Relaxed surfaces of Li3VO4 (Pmn21)

Miller indices refer to the conventional cell with roughly a = 6.3 Å, b = 5.4 Å, c = 4.9 Å. A slab's termination, or an adsorbate's site, needn't be the most stable one. Unless it was free, the lattice is the bulk crystal's, which may come from another functional.

A (010) slab (12 Li, 16 O and 4 V atoms), relaxed in r2SCAN+rVV10:
32
Lattice="4.8961 0 0 0 6.2631 0 0 0 23.5388" pbc="T T F"
Li 4.885 1.568 7.439
O 3.02 1.718 7.381
O 3.02 4.545 7.381
Li 4.885 4.695 7.439
Li 2.506 0 8.127
O 0.736 3.132 8.121
V 2.466 3.132 8.144
O 0.543 0 8.349
O 2.982 3.132 9.793
V 0.014 0 9.995
O 3.207 0 10.008
Li 0.05 3.132 9.982
O 0.55 1.411 10.8
O 0.55 4.852 10.8
Li 2.508 1.592 10.854
Li 2.508 4.671 10.854
Li 0.06 1.54 12.685
O 2.998 1.72 12.739
O 2.998 4.543 12.739
Li 0.06 4.723 12.685
O 0.759 3.132 13.531
V 2.462 3.132 13.544
Li 2.498 0 13.557
O 0.534 0 13.746
O 2.991 3.132 15.19
V 0.018 0 15.395
O 3.184 0 15.418
Li 0.058 3.132 15.412
Li 2.437 1.563 16.1
Li 2.437 4.7 16.1
O 0.572 1.413 16.157
O 0.572 4.85 16.157

A (110) slab (18 Li, 24 O and 6 V atoms), relaxed in r2SCAN+rVV10:
48
Lattice="4.8961 0 0 0 8.2647 0 0 0 26.1534" pbc="T T F"
Li 2.446 7.595 7.435
O 0.575 7.779 7.438
Li 4.894 6.004 7.725
O 3.016 5.831 7.814
O 0.583 2.17 8.398
Li 2.448 2.321 8.467
V 0.023 0.591 8.638
O 3.189 0.61 8.614
O 0.747 5.273 9.296
V 2.46 5.278 9.323
O 3.004 3.677 9.642
Li 0.052 3.51 9.677
O 0.531 0.034 10.189
Li 2.503 8.228 10.347
O 2.979 6.347 10.559
Li 0.056 6.477 10.706
Li 2.504 2.932 11.393
O 0.54 3.053 11.523
Li 0.055 1.168 11.687
O 2.993 1.089 11.855
O 0.547 5.712 12.448
Li 2.499 5.884 12.387
V 0.009 4.113 12.758
O 3.197 4.124 12.771
O 0.749 0.539 13.382
V 2.457 0.551 13.395
O 2.995 7.217 13.706
Li 0.051 7.044 13.766
O 0.545 3.574 14.298
Li 2.503 3.496 14.466
O 2.988 1.611 14.631
Li 0.056 1.732 14.76
Li 2.504 6.451 15.447
O 0.531 6.582 15.594
Li 0.055 4.7 15.806
O 2.979 4.629 15.964
O 0.556 0.987 16.511
Li 2.5 1.154 16.477
V 0.012 7.65 16.831
O 3.195 7.656 16.858
O 0.741 4.054 17.54
V 2.471 4.073 17.516
Li 0 2.343 17.686
O 3.032 2.494 17.755
O 0.568 7.098 18.34
Li 2.446 6.924 18.428
O 3.023 5.149 18.716
Li 4.894 5.333 18.718

A (120) slab (30 Li, 40 O and 10 V atoms), relaxed in r2SCAN+rVV10:
80
Lattice="4.8961 0 0 0 13.6376 0 0 0 27.7725" pbc="T T F"
O 3.029 3.485 7.408
Li 0.002 3.695 7.389
Li 2.456 5.278 7.6
O 0.584 5.473 7.66
O 3.018 0.885 8.542
O 0.738 2.486 8.635
Li 4.885 0.778 8.65
V 2.466 2.487 8.669
V 0.027 6.134 9.128
O 3.193 6.159 9.107
O 0.587 7.712 9.389
Li 2.453 7.835 9.496
O 3.005 11.379 9.945
Li 4.882 11.523 9.918
Li 2.498 13.259 9.919
O 0.533 13.331 10.114
O 2.972 3.154 10.177
Li 0.051 3.242 10.348
O 0.531 5.127 10.435
Li 2.506 5.004 10.553
Li 0.052 8.599 11.013
O 3.004 8.778 11.029
O 0.742 10.396 11.2
V 2.458 10.401 11.216
V 0.009 0.354 11.624
O 3.202 0.361 11.642
O 0.546 1.969 11.788
Li 2.506 2.17 11.772
Li 0.056 5.761 12.203
O 2.993 5.635 12.337
Li 2.506 7.533 12.468
O 0.542 7.607 12.635
O 2.985 11.038 12.723
Li 0.053 11.106 12.902
O 0.549 13.023 12.93
Li 2.506 12.886 13.065
O 2.996 3.033 13.443
Li 0.052 2.856 13.454
O 0.75 4.646 13.626
V 2.458 4.652 13.639
V 0.01 8.241 14.134
O 3.198 8.248 14.147
O 0.548 9.861 14.33
Li 2.5 10.038 14.319
Li 0.058 0.007 14.708
O 2.997 13.508 14.843
Li 2.501 1.787 14.871
O 0.537 1.856 15.049
O 2.99 5.286 15.138
Li 0.058 5.361 15.305
O 0.545 7.258 15.435
Li 2.505 7.132 15.569
Li 0.058 10.724 16
O 2.994 10.925 15.985
O 0.754 12.533 16.13
V 2.457 12.54 16.148
V 0.01 2.493 16.556
O 3.19 2.498 16.572
O 0.556 4.115 16.744
Li 2.5 4.295 16.759
Li 0.058 7.889 17.219
O 2.979 7.767 17.337
Li 2.499 9.652 17.424
O 0.524 9.74 17.596
O 2.982 13.2 17.658
O 0.557 1.514 17.827
Li 2.434 1.371 17.855
Li 0.05 13.272 17.853
Li 0.004 5.058 18.277
O 3.035 5.182 18.384
V 2.475 6.759 18.645
O 0.745 6.734 18.665
V 0.018 10.407 19.104
O 3.186 10.408 19.138
Li 2.437 12.115 19.122
O 0.57 12.008 19.23
O 3.032 7.421 20.112
Li 0.007 7.616 20.172
Li 2.45 9.198 20.384
O 0.581 9.409 20.364

A (010) slab (18 Li, 24 O and 6 V atoms), relaxed in r2SCAN+rVV10 with the first 24 atoms held:
48
Lattice="4.8961 0 0 0 6.2631 0 0 0 28.9313" pbc="T T F"
O 0.544 1.412 10.799
O 0.544 4.851 10.799
Li 2.498 1.581 10.866
Li 2.498 4.682 10.866
Li 0.05 1.55 12.672
O 2.992 1.719 12.74
O 2.992 4.544 12.74
Li 0.05 4.713 12.672
O 0.745 3.132 13.537
Li 2.5 0 13.557
V 2.454 3.132 13.552
O 0.536 0 13.75
O 2.984 3.132 15.181
V 0.006 0 15.379
O 3.193 0 15.394
Li 0.052 3.132 15.374
O 0.544 1.412 16.191
O 0.544 4.851 16.191
Li 2.498 1.581 16.259
Li 2.498 4.682 16.259
Li 0.05 1.55 18.065
O 2.992 1.719 18.132
O 2.992 4.544 18.132
Li 0.05 4.713 18.065
Li 4.879 1.57 7.44
O 3.014 1.719 7.388
O 3.014 4.545 7.388
Li 4.879 4.693 7.44
Li 2.5 0 8.13
O 0.729 3.132 8.125
V 2.46 3.132 8.151
O 0.535 0 8.35
O 2.971 3.132 9.8
V 0.006 0 9.994
O 3.2 0 10.009
Li 0.041 3.132 9.98
O 0.752 3.132 18.923
V 2.454 3.132 18.938
Li 2.489 0 18.951
O 0.523 0 19.131
O 2.983 3.132 20.581
V 0.012 0 20.78
O 3.177 0 20.806
Li 0.052 3.132 20.801
O 0.566 1.413 21.544
Li 2.431 1.562 21.491
Li 2.431 4.701 21.491
O 0.566 4.85 21.544
